Relaxed surfaces of Mn2GeO4 (Pnma)

Miller indices refer to the conventional cell with roughly a = 10.7 Å, b = 6.3 Å, c = 5.1 Å. A slab's termination, or an adsorbate's site, needn't be the most stable one. Unless it was free, the lattice is the bulk crystal's, which may come from another functional.

A (100) slab (4 Ge, 8 Mn and 16 O atoms), relaxed in r2SCAN+U:
28
Lattice="5.0673 0 0 0 6.3111 0 0 0 24.3445" pbc="T T F"
Mn 2.794 4.733 7.53
O 3.605 0.154 7.724
O 3.605 3.002 7.724
Ge 2.866 1.578 8.433
O 1.152 1.578 8.612
O 1.375 4.733 8.974
Mn 0.009 0.039 9.488
Mn 0.009 3.117 9.488
O 3.67 1.578 10.048
O 3.916 4.733 10.464
Ge 2.183 4.733 10.601
O 1.374 3.344 11.313
O 1.374 6.123 11.313
Mn 2.473 1.578 11.824
Mn 5.007 4.733 12.521
O 3.907 0.188 13.031
O 3.907 2.967 13.031
Ge 4.717 1.578 13.743
O 1.383 1.578 13.88
O 1.136 4.733 14.296
Mn 2.542 3.195 14.856
Mn 2.542 6.272 14.856
O 3.908 1.578 15.37
O 3.686 4.733 15.732
Ge 0.332 4.733 15.912
O 1.072 3.309 16.62
O 1.072 6.157 16.62
Mn 0.26 1.578 16.815

A (201) slab (12 Ge, 24 Mn and 48 O atoms), relaxed in r2SCAN+U with the first 34 atoms held:
84
Lattice="6.3111 0 0 0 14.7409 0 0 0 25.9838" pbc="T T F"
Mn 1.578 3.491 10.892
O 4.733 1.503 11.022
Mn 0 0 11.152
Mn 3.156 0 11.152
O 1.578 13.238 11.282
Mn 4.733 11.25 11.412
O 1.578 5.676 11.484
O 4.733 6.187 11.565
O 4.733 13.347 11.788
Ge 4.733 7.894 12.108
Ge 1.578 12.016 12.521
O 0.186 10.928 12.607
O 2.969 10.928 12.607
O 0.186 3.389 12.785
O 2.969 3.389 12.785
Mn 1.578 9.043 12.812
Mn 0 5.629 12.992
Mn 3.156 5.629 12.992
Mn 4.733 2.214 13.171
O 3.342 7.868 13.198
O 6.125 7.868 13.198
O 3.342 0.329 13.377
O 6.125 0.329 13.377
Ge 4.733 13.982 13.463
Ge 1.578 3.363 13.876
O 1.578 12.651 14.196
O 1.578 5.07 14.419
O 4.733 5.581 14.499
Mn 1.578 0.007 14.571
O 4.733 12.76 14.702
Mn 0 11.257 14.832
Mn 3.156 11.257 14.832
O 1.578 9.754 14.962
Mn 4.733 7.766 15.092
O 4.733 12.664 7.23
O 4.733 4.606 7.359
Mn 3.229 3.423 7.539
Mn 6.237 3.423 7.539
O 1.578 2.17 7.648
Mn 4.733 14.525 7.917
O 4.733 9.639 7.992
O 4.733 1.893 8.142
Ge 4.733 11.373 8.348
Ge 1.578 0.857 8.834
O 0.248 14.437 8.903
O 2.908 14.437 8.903
O 0.116 6.939 9.198
O 3.04 6.939 9.198
Mn 4.733 5.73 9.285
Mn 3.231 9.072 9.345
Mn 6.236 9.072 9.345
Mn 1.578 12.528 9.252
O 3.296 11.363 9.455
O 6.171 11.363 9.455
O 3.313 3.724 9.687
O 6.154 3.724 9.687
Ge 4.733 2.693 9.773
Ge 1.578 6.857 10.16
O 1.578 1.39 10.539
O 1.578 8.616 10.664
O 4.733 9.121 10.871
O 1.578 2.166 15.128
O 4.733 2.765 15.477
O 4.733 9.869 15.492
Ge 4.733 4.542 15.908
O 0.326 7.317 16.233
O 2.83 7.317 16.233
Mn 1.578 5.808 16.348
Ge 1.578 8.605 16.307
O 0.122 14.733 16.473
O 3.033 14.733 16.473
Mn 0.091 2.25 16.662
Mn 3.064 2.25 16.662
O 0.009 4.529 16.726
O 3.147 4.529 16.726
Mn 4.733 13.434 16.73
O 3.379 11.7 17.005
O 6.088 11.7 17.005
Ge 4.733 10.322 17.348
Ge 1.578 14.659 17.532
O 1.578 9.66 17.691
Mn 1.578 11.539 17.677
O 1.578 1.633 18.005
O 1.578 13.239 18.505
